Relaxed structures from a DFT study of a neutral Ga atom on Si's site in clean Si(001)-2×1, strained by −1.5% in its plane

They can include metastable forms and reference structures, such as a clean host or a free molecule. Learned potentials proposed many of the starting structures, and made any amorphous part.

A slab (GaH32Si223, net moment 1 μB), relaxed in r2SCAN+rVV10 with the first 64 atoms held:
256
Lattice="15.1441 0 0 0 15.1441 0 0 0 32.5" pbc="T T F"
H 1.122 1.893 6
H 2.664 1.893 6
H 4.908 1.893 6
H 6.45 1.893 6
H 8.694 1.893 6
H 10.236 1.893 6
H 12.48 1.893 6
H 14.022 1.893 6
H 1.122 5.679 6
H 2.664 5.679 6
H 4.908 5.679 6
H 6.45 5.679 6
H 8.694 5.679 6
H 10.236 5.679 6
H 12.48 5.679 6
H 14.022 5.679 6
H 1.122 9.465 6
H 2.664 9.465 6
H 4.908 9.465 6
H 6.45 9.465 6
H 8.694 9.465 6
H 10.236 9.465 6
H 12.48 9.465 6
H 14.022 9.465 6
H 1.122 13.251 6
H 2.664 13.251 6
H 4.908 13.251 6
H 6.45 13.251 6
H 8.694 13.251 6
H 10.236 13.251 6
H 12.48 13.251 6
H 14.022 13.251 6
Si 0 1.893 6.98
Si 3.786 1.893 6.98
Si 7.572 1.893 6.98
Si 11.358 1.893 6.98
Si 0 5.679 6.98
Si 3.786 5.679 6.98
Si 7.572 5.679 6.98
Si 11.358 5.679 6.98
Si 0 9.465 6.98
Si 3.786 9.465 6.98
Si 7.572 9.465 6.98
Si 11.358 9.465 6.98
Si 0 13.251 6.98
Si 3.786 13.251 6.98
Si 7.572 13.251 6.98
Si 11.358 13.251 6.98
Si 0 0 8.354
Si 3.786 0 8.354
Si 7.572 0 8.354
Si 11.358 0 8.354
Si 0 3.786 8.354
Si 3.786 3.786 8.354
Si 7.572 3.786 8.354
Si 11.358 3.786 8.354
Si 0 7.572 8.354
Si 3.786 7.572 8.354
Si 7.572 7.572 8.354
Si 11.358 7.572 8.354
Si 0 11.358 8.354
Si 3.786 11.358 8.354
Si 7.572 11.358 8.354
Si 11.358 11.358 8.354
Si 1.893 0 9.723
Si 5.679 0 9.73
Si 9.465 0 9.722
Si 13.251 0 9.73
Si 1.893 3.786 9.723
Si 5.679 3.787 9.729
Si 9.465 3.786 9.722
Si 13.251 3.787 9.729
Si 1.893 7.572 9.723
Si 5.679 7.572 9.73
Si 9.465 7.572 9.722
Si 13.251 7.572 9.73
Si 1.893 11.358 9.723
Si 5.679 11.358 9.729
Si 9.465 11.358 9.722
Si 13.251 11.358 9.729
Si 1.893 1.893 11.094
Si 5.68 1.894 11.105
Si 9.465 1.894 11.092
Si 13.25 1.894 11.105
Si 1.893 5.679 11.093
Si 5.68 5.679 11.106
Si 9.465 5.679 11.092
Si 13.25 5.679 11.106
Si 1.893 9.465 11.093
Si 5.68 9.465 11.106
Si 9.465 9.465 11.092
Si 13.25 9.465 11.106
Si 1.893 13.251 11.094
Si 5.68 13.25 11.106
Si 9.465 13.251 11.092
Si 13.25 13.25 11.106
Si 0.006 1.894 12.473
Si 3.78 1.894 12.473
Si 7.58 1.894 12.473
Si 11.35 1.894 12.473
Si 0.007 5.679 12.473
Si 3.779 5.68 12.473
Si 7.58 5.679 12.474
Si 11.349 5.68 12.473
Si 0.007 9.464 12.473
Si 3.779 9.465 12.473
Si 7.58 9.464 12.474
Si 11.349 9.465 12.473
Si 0.006 13.249 12.473
Si 7.581 13.25 12.473
Si 3.78 13.251 12.473
Si 11.349 13.25 12.473
Si 0.005 0 13.844
Si 3.775 0 13.846
Si 7.582 0 13.846
Si 11.34 0 13.845
Si 0.016 3.788 13.848
Si 3.779 3.787 13.848
Si 7.59 3.787 13.848
Si 11.348 3.787 13.848
Si 0.007 7.572 13.847
Si 3.771 7.572 13.848
Si 7.581 7.572 13.849
Si 11.339 7.573 13.848
Si 0.016 11.356 13.848
Si 3.779 11.358 13.848
Si 7.59 11.357 13.848
Si 11.348 11.358 13.848
Si 1.888 0 15.236
Si 5.68 0 15.198
Si 9.46 0 15.247
Si 13.243 0 15.195
Si 1.898 3.788 15.246
Si 5.686 3.788 15.197
Si 13.254 3.789 15.197
Si 1.888 7.572 15.245
Si 5.675 7.572 15.198
Si 13.244 7.572 15.195
Si 1.898 11.356 15.246
Si 5.686 11.356 15.197
Si 13.254 11.355 15.197
Si 9.469 3.788 15.25
Si 9.459 7.572 15.251
Si 9.469 11.356 15.25
Si 1.893 1.889 16.621
Si 5.685 1.895 16.562
Si 9.465 1.893 16.632
Si 13.248 1.894 16.558
Si 1.895 5.681 16.632
Si 5.681 5.68 16.564
Si 9.462 5.68 16.638
Si 13.245 5.682 16.562
Si 1.894 9.463 16.632
Si 5.681 9.464 16.564
Si 9.462 9.464 16.638
Si 13.245 9.462 16.563
Si 5.685 13.249 16.561
Si 1.893 13.255 16.621
Si 9.465 13.251 16.632
Si 13.248 13.25 16.558
Si 3.821 1.887 17.959
Si 7.541 1.898 17.977
Si 11.394 1.895 17.972
Si 15.109 1.889 17.96
Si 3.824 5.683 17.972
Si 7.534 5.681 17.98
Si 11.391 5.683 17.978
Si 15.106 5.68 17.965
Si 3.824 9.461 17.972
Si 7.535 9.463 17.98
Si 11.391 9.46 17.979
Si 15.106 9.466 17.966
Si 7.541 13.246 17.976
Si 11.394 13.248 17.971
Si 3.821 13.256 17.959
Si 15.109 13.256 17.96
Si 3.868 0 19.339
Si 7.54 0 19.344
Si 11.443 -0.001 19.342
Si 15.112 0 19.34
Si 3.815 3.779 19.329
Si 11.386 3.788 19.348
Si 15.068 3.78 19.33
Si 15.11 7.572 19.339
Si 3.815 11.366 19.328
Si 11.386 11.356 19.349
Si 15.067 11.365 19.33
Si 7.498 3.791 19.358
Si 3.876 7.572 19.355
Si 7.537 7.572 19.36
Si 11.423 7.572 19.364
Si 7.498 11.354 19.358
Si 1.922 0 20.598
Si 9.497 -0.001 20.598
Si 1.866 3.784 20.593
Si 9.444 3.801 20.629
Si 1.919 7.572 20.599
Si 9.48 7.571 20.641
Si 9.444 11.342 20.63
Si 1.866 11.362 20.593
Si 5.708 0 20.825
Si 13.284 0 20.827
Si 5.636 3.777 20.814
Si 13.23 3.773 20.81
Si 13.28 7.572 20.824
Si 5.635 11.367 20.814
Si 13.23 11.371 20.81
Si 5.713 7.572 20.852
Si 1.893 1.894 21.948
Si 1.89 5.676 21.945
Si 1.89 9.469 21.943
Si 1.893 13.251 21.949
Si 9.469 1.888 21.953
Si 9.421 5.687 22.008
Si 9.421 9.456 22.008
Si 9.469 13.254 21.954
Si 5.676 1.891 22.238
Si 13.253 1.892 22.24
Si 5.67 5.65 22.238
Si 13.277 5.663 22.216
Si 5.67 9.494 22.237
Si 13.276 9.482 22.215
Si 5.676 13.254 22.238
Si 13.253 13.252 22.241
Si 3.683 1.782 23.505
Si 11.261 1.774 23.508
Si 0.103 2.004 23.503
Si 7.673 1.982 23.499
Si 7.623 5.502 23.537
Si 0.106 5.557 23.502
Si 11.302 5.723 23.492
Si 3.678 5.785 23.495
Si 3.678 9.362 23.494
Si 11.301 9.423 23.491
Si 0.107 9.584 23.501
Si 7.623 9.641 23.538
Si 0.103 13.137 23.504
Si 7.673 13.16 23.5
Si 3.683 13.364 23.505
Si 11.261 13.372 23.509
Si 8.576 -0.001 24.231
Si 2.786 3.785 24.246
Si 0.986 7.57 24.236
Si 2.787 11.361 24.247
Si 0.992 15.143 24.244
Si 10.335 3.757 24.254
Si 10.334 11.39 24.254
Ga 8.284 7.571 24.419
Si 10.688 7.573 24.76
Si 3.202 0.001 25
Si 10.783 0.001 25.013
Si 8.132 3.732 25.017
Si 0.575 3.781 25.008
Si 3.198 7.573 24.984
Si 0.576 11.36 25.007
Si 8.131 11.411 25.018

A slab (GaH32Si223, net moment 1 μB), relaxed in r2SCAN+rVV10 with the first 64 atoms held:
256
Lattice="15.1441 0 0 0 15.1441 0 0 0 32.5" pbc="T T F"
H 1.122 1.893 6
H 2.664 1.893 6
H 4.908 1.893 6
H 6.45 1.893 6
H 8.694 1.893 6
H 10.236 1.893 6
H 12.48 1.893 6
H 14.022 1.893 6
H 1.122 5.679 6
H 2.664 5.679 6
H 4.908 5.679 6
H 6.45 5.679 6
H 8.694 5.679 6
H 10.236 5.679 6
H 12.48 5.679 6
H 14.022 5.679 6
H 1.122 9.465 6
H 2.664 9.465 6
H 4.908 9.465 6
H 6.45 9.465 6
H 8.694 9.465 6
H 10.236 9.465 6
H 12.48 9.465 6
H 14.022 9.465 6
H 1.122 13.251 6
H 2.664 13.251 6
H 4.908 13.251 6
H 6.45 13.251 6
H 8.694 13.251 6
H 10.236 13.251 6
H 12.48 13.251 6
H 14.022 13.251 6
Si 0 1.893 6.98
Si 3.786 1.893 6.98
Si 7.572 1.893 6.98
Si 11.358 1.893 6.98
Si 0 5.679 6.98
Si 3.786 5.679 6.98
Si 7.572 5.679 6.98
Si 11.358 5.679 6.98
Si 0 9.465 6.98
Si 3.786 9.465 6.98
Si 7.572 9.465 6.98
Si 11.358 9.465 6.98
Si 0 13.251 6.98
Si 3.786 13.251 6.98
Si 7.572 13.251 6.98
Si 11.358 13.251 6.98
Si 0 0 8.354
Si 3.786 0 8.354
Si 7.572 0 8.354
Si 11.358 0 8.354
Si 0 3.786 8.354
Si 3.786 3.786 8.354
Si 7.572 3.786 8.354
Si 11.358 3.786 8.354
Si 0 7.572 8.354
Si 3.786 7.572 8.354
Si 7.572 7.572 8.354
Si 11.358 7.572 8.354
Si 0 11.358 8.354
Si 3.786 11.358 8.354
Si 7.572 11.358 8.354
Si 11.358 11.358 8.354
Si 1.893 0 9.723
Si 5.679 0 9.729
Si 9.465 0 9.722
Si 13.251 0 9.73
Si 1.893 3.786 9.723
Si 5.679 3.786 9.729
Si 9.465 3.786 9.722
Si 13.251 3.787 9.729
Si 1.893 7.572 9.723
Si 5.679 7.572 9.729
Si 9.465 7.572 9.722
Si 13.251 7.572 9.73
Si 1.893 11.358 9.723
Si 5.679 11.358 9.729
Si 9.465 11.358 9.722
Si 13.251 11.357 9.729
Si 1.893 1.893 11.094
Si 5.68 1.894 11.105
Si 9.465 1.893 11.092
Si 13.25 1.894 11.105
Si 1.893 5.679 11.094
Si 5.68 5.679 11.106
Si 9.465 5.679 11.093
Si 13.251 5.679 11.106
Si 1.893 9.465 11.094
Si 5.68 9.465 11.106
Si 9.465 9.465 11.093
Si 13.251 9.465 11.107
Si 1.893 13.251 11.094
Si 5.68 13.251 11.105
Si 9.465 13.251 11.092
Si 13.25 13.25 11.105
Si 0.005 1.894 12.473
Si 3.78 1.894 12.473
Si 7.581 1.894 12.473
Si 11.349 1.894 12.473
Si 0.007 5.679 12.474
Si 3.779 5.68 12.473
Si 7.581 5.679 12.474
Si 11.35 5.68 12.474
Si 0.007 9.465 12.474
Si 3.779 9.465 12.473
Si 7.581 9.465 12.474
Si 11.35 9.465 12.474
Si 0.006 13.25 12.473
Si 7.581 13.25 12.473
Si 3.78 13.251 12.473
Si 11.35 13.251 12.473
Si 0.009 0 13.845
Si 3.78 0.001 13.846
Si 7.59 0 13.845
Si 11.347 0 13.846
Si 0.007 3.786 13.849
Si 3.772 3.787 13.847
Si 7.582 3.786 13.848
Si 11.34 3.787 13.848
Si 0.015 7.572 13.849
Si 3.78 7.572 13.848
Si 7.591 7.572 13.848
Si 11.349 7.572 13.849
Si 0.008 11.358 13.849
Si 3.772 11.358 13.847
Si 7.582 11.357 13.848
Si 11.34 11.358 13.848
Si 1.894 0 15.235
Si 5.688 0 15.196
Si 9.469 0 15.247
Si 13.249 0 15.199
Si 1.89 3.787 15.245
Si 5.676 3.788 15.197
Si 13.244 3.786 15.197
Si 1.899 7.572 15.245
Si 5.687 7.572 15.197
Si 13.255 7.572 15.199
Si 1.89 11.358 15.245
Si 5.677 11.357 15.197
Si 13.244 11.358 15.197
Si 9.461 3.787 15.25
Si 9.471 7.572 15.251
Si 9.461 11.357 15.25
Si 1.89 1.888 16.621
Si 5.682 1.894 16.56
Si 9.464 1.892 16.633
Si 13.243 1.894 16.563
Si 1.895 5.68 16.63
Si 5.686 5.681 16.563
Si 9.468 5.679 16.637
Si 13.249 5.679 16.563
Si 1.895 9.464 16.63
Si 5.686 9.464 16.563
Si 9.469 9.465 16.637
Si 13.249 9.466 16.563
Si 1.89 13.256 16.621
Si 5.682 13.251 16.56
Si 9.464 13.252 16.633
Si 13.243 13.25 16.563
Si 3.818 1.884 17.957
Si 7.537 1.896 17.974
Si 11.387 1.897 17.979
Si 15.107 1.889 17.961
Si 3.827 5.678 17.967
Si 7.541 5.682 17.978
Si 11.396 5.68 17.979
Si 15.109 5.68 17.967
Si 3.827 9.465 17.967
Si 7.541 9.463 17.978
Si 11.396 9.464 17.979
Si 15.109 9.465 17.966
Si 7.537 13.249 17.974
Si 11.387 13.247 17.979
Si 3.818 13.259 17.957
Si 15.107 13.255 17.961
Si 3.818 0 19.343
Si 7.486 0 19.345
Si 11.386 0 19.349
Si 15.061 0 19.34
Si 3.859 3.774 19.326
Si 15.111 3.781 19.332
Si 3.828 7.572 19.343
Si 15.066 7.572 19.34
Si 3.859 11.37 19.326
Si 15.111 11.364 19.332
Si 7.546 3.788 19.353
Si 11.428 3.789 19.359
Si 7.51 7.573 19.359
Si 11.396 7.572 19.356
Si 7.546 11.357 19.352
Si 11.428 11.354 19.359
Si 1.863 0 20.599
Si 9.428 0 20.607
Si 1.919 3.782 20.592
Si 9.489 3.802 20.64
Si 1.87 7.572 20.596
Si 9.451 7.572 20.635
Si 9.488 11.342 20.639
Si 1.919 11.362 20.592
Si 5.646 0 20.832
Si 13.222 0 20.825
Si 5.695 3.765 20.804
Si 13.288 3.779 20.818
Si 5.661 7.572 20.828
Si 13.233 7.572 20.831
Si 5.695 11.379 20.804
Si 13.288 11.365 20.818
Si 1.893 1.894 21.949
Si 1.895 5.676 21.941
Si 1.895 9.468 21.942
Si 1.893 13.25 21.949
Si 9.462 1.89 21.968
Si 9.498 5.696 22.008
Si 9.497 9.449 22.008
Si 9.462 13.255 21.968
Si 5.68 1.892 22.248
Si 13.256 1.89 22.238
Si 5.649 5.651 22.205
Si 13.265 5.664 22.229
Si 5.649 9.493 22.205
Si 13.265 9.481 22.229
Si 5.681 13.252 22.247
Si 13.256 13.254 22.238
Si 7.667 1.748 23.531
Si 0.104 1.78 23.505
Si 3.683 2.007 23.505
Si 11.267 1.994 23.51
Si 3.679 5.557 23.496
Si 7.612 5.628 23.49
Si 11.303 5.607 23.524
Si 0.108 5.786 23.492
Si 0.108 9.356 23.493
Si 7.611 9.515 23.49
Si 11.302 9.539 23.524
Si 3.679 9.589 23.497
Si 3.683 13.139 23.505
Si 11.266 13.152 23.51
Si 0.104 13.362 23.505
Si 7.668 13.395 23.531
Si 2.794 0.001 24.247
Si 8.63 3.71 24.233
Si 0.995 3.785 24.245
Si 2.805 7.573 24.23
Si 0.995 11.357 24.246
Si 8.628 11.433 24.233
Si 10.365 0.001 24.259
Ga 8.558 7.572 24.448
Si 10.923 7.573 24.722
Si 0.584 -0.001 25.001
Si 8.153 0 25.039
Si 3.206 3.785 25.006
Si 10.829 3.789 24.989
Si 0.594 7.571 24.983
Si 3.207 11.361 25.007
Si 10.828 11.357 24.988

A slab (GaH32Si223, net moment 1 μB), relaxed in r2SCAN+rVV10 with the first 64 atoms held:
256
Lattice="15.1441 0 0 0 15.1441 0 0 0 32.5" pbc="T T F"
H 1.122 1.893 6
H 2.664 1.893 6
H 4.908 1.893 6
H 6.45 1.893 6
H 8.694 1.893 6
H 10.236 1.893 6
H 12.48 1.893 6
H 14.022 1.893 6
H 1.122 5.679 6
H 2.664 5.679 6
H 4.908 5.679 6
H 6.45 5.679 6
H 8.694 5.679 6
H 10.236 5.679 6
H 12.48 5.679 6
H 14.022 5.679 6
H 1.122 9.465 6
H 2.664 9.465 6
H 4.908 9.465 6
H 6.45 9.465 6
H 8.694 9.465 6
H 10.236 9.465 6
H 12.48 9.465 6
H 14.022 9.465 6
H 1.122 13.251 6
H 2.664 13.251 6
H 4.908 13.251 6
H 6.45 13.251 6
H 8.694 13.251 6
H 10.236 13.251 6
H 12.48 13.251 6
H 14.022 13.251 6
Si 0 1.893 6.98
Si 3.786 1.893 6.98
Si 7.572 1.893 6.98
Si 11.358 1.893 6.98
Si 0 5.679 6.98
Si 3.786 5.679 6.98
Si 7.572 5.679 6.98
Si 11.358 5.679 6.98
Si 0 9.465 6.98
Si 3.786 9.465 6.98
Si 7.572 9.465 6.98
Si 11.358 9.465 6.98
Si 0 13.251 6.98
Si 3.786 13.251 6.98
Si 7.572 13.251 6.98
Si 11.358 13.251 6.98
Si 0 0 8.354
Si 3.786 0 8.354
Si 7.572 0 8.354
Si 11.358 0 8.354
Si 0 3.786 8.354
Si 3.786 3.786 8.354
Si 7.572 3.786 8.354
Si 11.358 3.786 8.354
Si 0 7.572 8.354
Si 3.786 7.572 8.354
Si 7.572 7.572 8.354
Si 11.358 7.572 8.354
Si 0 11.358 8.354
Si 3.786 11.358 8.354
Si 7.572 11.358 8.354
Si 11.358 11.358 8.354
Si 1.893 -0.001 9.723
Si 5.679 0 9.73
Si 9.465 0 9.722
Si 13.251 0 9.729
Si 1.893 3.787 9.722
Si 5.679 3.787 9.729
Si 9.465 3.786 9.722
Si 13.251 3.786 9.73
Si 1.893 7.572 9.723
Si 5.68 7.571 9.729
Si 9.465 7.572 9.722
Si 13.251 7.571 9.729
Si 1.893 11.359 9.723
Si 5.679 11.358 9.73
Si 9.465 11.358 9.722
Si 13.251 11.358 9.73
Si 1.894 1.894 11.092
Si 5.68 1.894 11.105
Si 9.465 1.894 11.092
Si 13.25 1.893 11.106
Si 1.893 5.679 11.094
Si 5.68 5.679 11.107
Si 9.465 5.679 11.093
Si 13.25 5.679 11.107
Si 1.894 9.465 11.093
Si 5.68 9.464 11.105
Si 9.465 9.465 11.092
Si 13.25 9.464 11.105
Si 1.893 13.251 11.096
Si 5.68 13.251 11.106
Si 9.464 13.251 11.092
Si 13.249 13.251 11.106
Si 0.008 1.894 12.471
Si 3.78 1.895 12.472
Si 7.58 1.894 12.473
Si 11.349 1.895 12.473
Si 0.007 5.679 12.474
Si 3.78 5.679 12.474
Si 7.581 5.679 12.474
Si 11.349 5.679 12.474
Si 0.007 9.463 12.471
Si 3.78 9.464 12.472
Si 7.581 9.463 12.473
Si 11.349 9.465 12.473
Si 0.004 13.252 12.474
Si 3.781 13.251 12.476
Si 7.58 13.251 12.475
Si 11.348 13.252 12.474
Si 0.007 0.003 13.846
Si 3.773 0.003 13.847
Si 7.582 0.001 13.848
Si 11.338 0.002 13.847
Si 0.015 3.785 13.847
Si 3.78 3.786 13.848
Si 7.59 3.785 13.849
Si 11.347 3.787 13.849
Si 0.007 7.572 13.848
Si 3.772 7.573 13.848
Si 7.582 7.571 13.849
Si 11.339 7.572 13.848
Si 0.014 11.356 13.844
Si 3.783 11.355 13.848
Si 7.59 11.356 13.847
Si 11.347 11.358 13.847
Si 1.889 -0.001 15.241
Si 5.677 0.004 15.198
Si 13.243 0.009 15.194
Si 1.898 3.784 15.244
Si 5.686 3.786 15.199
Si 13.254 3.788 15.196
Si 1.889 7.571 15.244
Si 5.676 7.571 15.199
Si 13.243 7.574 15.197
Si 1.898 11.355 15.238
Si 5.69 11.351 15.2
Si 9.469 11.355 15.25
Si 13.253 11.357 15.194
Si 9.459 0.004 15.25
Si 9.469 3.787 15.252
Si 9.459 7.571 15.252
Si 13.257 13.257 16.548
Si 1.89 1.889 16.626
Si 5.685 1.896 16.567
Si 9.462 1.896 16.64
Si 13.238 1.9 16.566
Si 1.894 5.677 16.627
Si 5.681 5.678 16.563
Si 9.463 5.679 16.639
Si 13.249 5.681 16.559
Si 1.892 9.466 16.625
Si 5.688 9.459 16.571
Si 9.463 9.463 16.639
Si 13.242 9.466 16.563
Si 1.9 13.247 16.62
Si 5.683 13.25 16.555
Si 9.465 13.251 16.629
Si 3.82 1.88 17.963
Si 7.538 1.903 17.988
Si 11.384 1.91 17.989
Si 15.102 1.896 17.962
Si 3.821 5.672 17.967
Si 7.534 5.678 17.981
Si 11.396 5.683 17.974
Si 15.108 5.682 17.963
Si 3.821 9.46 17.964
Si 7.543 9.452 17.992
Si 11.388 9.464 17.983
Si 15.105 9.47 17.96
Si 3.826 13.238 17.963
Si 7.535 13.248 17.968
Si 11.402 13.261 17.954
Si 15.116 13.251 17.953
Si 11.441 0.001 19.34
Si 3.811 3.771 19.333
Si 15.053 3.788 19.335
Si 3.863 7.569 19.335
Si 15.111 7.579 19.332
Si 3.829 11.348 19.343
Si 7.495 11.359 19.349
Si 11.401 11.378 19.332
Si 15.074 11.365 19.331
Si 3.868 15.128 19.335
Si 7.538 15.141 19.344
Si 15.12 15.141 19.326
Si 7.491 3.797 19.372
Si 11.364 3.808 19.372
Si 7.546 7.555 19.377
Si 11.43 7.565 19.36
Si 9.494 0.008 20.601
Si 1.855 3.777 20.59
Si 1.917 7.573 20.593
Si 1.873 11.352 20.596
Si 9.451 11.394 20.591
Si 1.923 15.139 20.595
Si 9.42 3.866 20.667
Si 9.501 7.556 20.651
Si 5.627 3.779 20.826
Si 13.217 3.796 20.825
Si 5.69 7.558 20.827
Si 13.288 7.58 20.82
Si 5.655 11.336 20.836
Si 13.234 11.371 20.809
Si 5.705 15.118 20.822
Si 13.295 15.137 20.807
Si 1.895 1.888 21.946
Si 9.486 1.922 21.928
Si 1.851 5.673 21.931
Si 9.483 9.498 21.915
Si 1.899 13.246 21.944
Si 1.905 9.462 21.953
Si 9.469 13.273 21.979
Si 9.441 5.715 22.12
Si 5.652 1.87 22.222
Si 13.279 1.885 22.208
Si 5.598 5.667 22.227
Si 13.269 5.692 22.24
Si 13.274 9.484 22.217
Si 5.684 13.228 22.249
Si 13.263 13.255 22.234
Si 5.698 9.441 22.252
Si 7.67 1.813 23.439
Si 3.677 1.767 23.512
Si 11.29 1.786 23.451
Si 0.106 2 23.5
Si 0.096 5.565 23.503
Si 3.623 5.786 23.474
Si 3.698 9.337 23.512
Si 11.279 9.412 23.46
Si 7.729 9.505 23.466
Si 0.109 9.58 23.499
Si 7.662 13.038 23.545
Si 0.11 13.135 23.499
Si 3.684 13.347 23.503
Si 11.281 13.391 23.519
Si 11.335 5.86 23.563
Ga 7.438 5.584 23.708
Si 2.774 3.775 24.238
Si 0.987 7.572 24.243
Si 2.793 11.34 24.244
Si 10.373 11.391 24.243
Si 8.616 15.006 24.233
Si 0.995 15.14 24.244
Si 10.562 3.811 24.268
Si 8.576 7.514 24.313
Si 8.306 3.651 24.712
Si 10.818 0.033 25.006
Si 0.565 3.78 25
Si 3.194 7.554 24.999
Si 10.817 7.666 24.984
Si 8.167 11.262 25.011
Si 0.582 11.356 25.002
Si 3.205 15.127 25.004
